Relaxed surfaces of La2NiCoO6 (R-3)

Miller indices refer to the conventional cell with roughly a = 5.6 Å, c = 13.1 Å. A slab's termination, or an adsorbate's site, needn't be the most stable one. Unless it was free, the lattice is the bulk crystal's, which may come from another functional.

A (10-14) slab (4 Co, 8 La, 4 Ni and 24 O atoms, net moment 16 μB), relaxed in r2SCAN:
40
Lattice="5.4773 0 0 0 7.6856 0 0 0 26.1698" pbc="T T F"
O 3.985 3.659 7.986
O 1.903 7.499 8.052
O 0.23 1.795 8.952
La 2.769 1.756 9.021
Co 5.392 3.671 9.008
La 2.858 5.697 9.041
O 5.339 5.616 9.146
Ni 0.251 7.546 9.058
O 1.57 3.772 9.928
O 3.966 0.021 10.141
O 4.365 3.497 10.669
O 1.219 7.432 10.729
O 2.946 5.633 11.591
La 0.021 1.716 11.745
Ni 2.732 3.667 11.708
La 5.461 5.574 11.711
Co 2.771 7.499 11.739
O 2.567 1.682 11.809
O 1.104 3.798 12.846
O 4.311 7.541 12.808
O 1.634 7.305 13.324
O 3.905 3.562 13.361
O 0.172 1.736 14.361
La 2.718 1.701 14.425
Co 5.444 3.604 14.431
La 2.755 5.53 14.459
Ni 0.007 7.436 14.462
O 5.27 5.47 14.579
O 1.519 3.671 15.441
O 3.851 7.607 15.501
O 4.25 3.397 16.029
O 1.169 7.331 16.242
O 2.877 5.488 17.024
La 5.447 1.662 17.149
Ni 2.488 3.558 17.111
La 5.358 5.407 17.129
O 2.508 1.622 17.218
Co 2.824 7.433 17.162
O 0.835 3.604 18.117
O 4.231 7.444 18.184

A (01-15) slab (5 Co, 10 La, 5 Ni and 30 O atoms, net moment 17 μB), relaxed in r2SCAN with the first 17 atoms held:
50
Lattice="5.4773 0 0 2.7386 9.0315 0 0 0 26.9866" pbc="T T F"
Ni 5.477 6.333 11.708
O 3.044 3.078 12.245
O 4.215 7.814 12.151
La 5.477 3.04 12.286
O 7.045 7.351 12.407
Co 2.739 8.773 12.855
O 1.171 1.164 13.302
La 2.739 5.474 13.423
O 5.172 5.436 13.464
O 4.001 0.701 13.558
Ni 2.739 2.181 14.001
O 1.476 3.662 14.445
O 3.044 7.958 14.538
La 5.477 7.92 14.58
O 4.307 3.199 14.7
Co 5.477 4.621 15.148
O 6.648 6.043 15.596
O 4.685 6.713 7.699
Co 5.445 8.059 8.395
O 4.002 0.146 8.725
La 5.494 4.717 9.023
O 2.405 4.846 8.973
O 4.028 8.996 9.174
Ni 5.41 1.329 9.429
O 4.201 2.862 9.847
O 5.882 6.987 9.922
La 2.779 7.153 10.04
O 1.337 2.556 10.138
Co 2.718 3.875 10.482
O 4.006 5.253 10.966
La 2.687 0.733 11.091
O 5.111 0.561 11.201
O 6.79 4.865 11.32
La 5.516 1.325 15.677
O 2.456 1.382 15.835
O 3.997 5.571 15.9
Ni 2.684 7.049 16.292
O 6.887 8.555 16.693
O 5.914 3.791 16.829
O 4.201 8.164 16.911
La 2.851 3.74 16.995
Co 2.676 0.47 17.517
La 5.414 6.228 17.933
O 3.951 1.76 18.006
O 1.123 1.427 18.178
O 2.391 6.393 18.154
Ni 5.395 2.92 18.449
O 4.394 4.374 18.874
La 8.038 8.624 18.868
O 5.636 8.425 19.052

A (11-23) slab (5 Co, 10 La, 5 Ni and 30 O atoms, net moment 17 μB), relaxed in r2SCAN with the first 19 atoms held:
50
Lattice="5.3914 0 0 -2.6091 9.0698 0 0 0 27.334" pbc="T T F"
Co 2.869 5.735 11.877
La -2.484 9.031 12.46
O -1.045 4.76 12.554
O 0.238 8.775 12.632
O 1.701 4.495 12.709
Ni 0.173 3.255 13.037
O 4.036 2.014 13.365
O 2.891 6.804 13.442
O 1.391 1.75 13.52
La 0.221 6.548 13.614
Co 2.869 0.774 14.197
La 2.907 4.07 14.78
O 1.737 8.868 14.874
O 0.238 3.813 14.952
O -0.908 8.603 15.029
Ni 2.955 7.363 15.357
O 1.427 6.122 15.685
O 2.891 1.843 15.762
O -1.218 5.858 15.84
O 0.16 0.502 7.981
La 2.738 0.753 8.079
O 3.79 5.499 8.111
Ni 2.81 4.035 8.525
O 1.216 2.97 8.678
O 0.362 7.645 8.766
O 3.897 2.52 8.935
La 2.842 7.427 9.013
Co 0.132 1.669 9.48
La -0.017 4.924 10.002
O 1.635 0.68 10.196
O 4.387 0.398 10.367
O 2.814 4.635 10.361
Ni 0.236 8.207 10.701
O -1.341 6.984 11.023
O 0.089 2.73 11.076
O 1.389 6.667 11.178
La 2.822 2.448 11.353
La 0.248 1.663 16.01
Co 0.267 4.862 16.591
La 0.335 8.166 17.033
O 1.811 3.9 17.179
O 2.868 7.835 17.23
O -1.005 3.663 17.384
Ni 2.973 2.345 17.642
O 1.611 0.997 17.959
O 4.27 0.967 18.08
O 0.24 6.001 18.057
La 3.134 5.685 18.163
Co -2.365 9.055 18.749
O -1.923 7.759 19.727
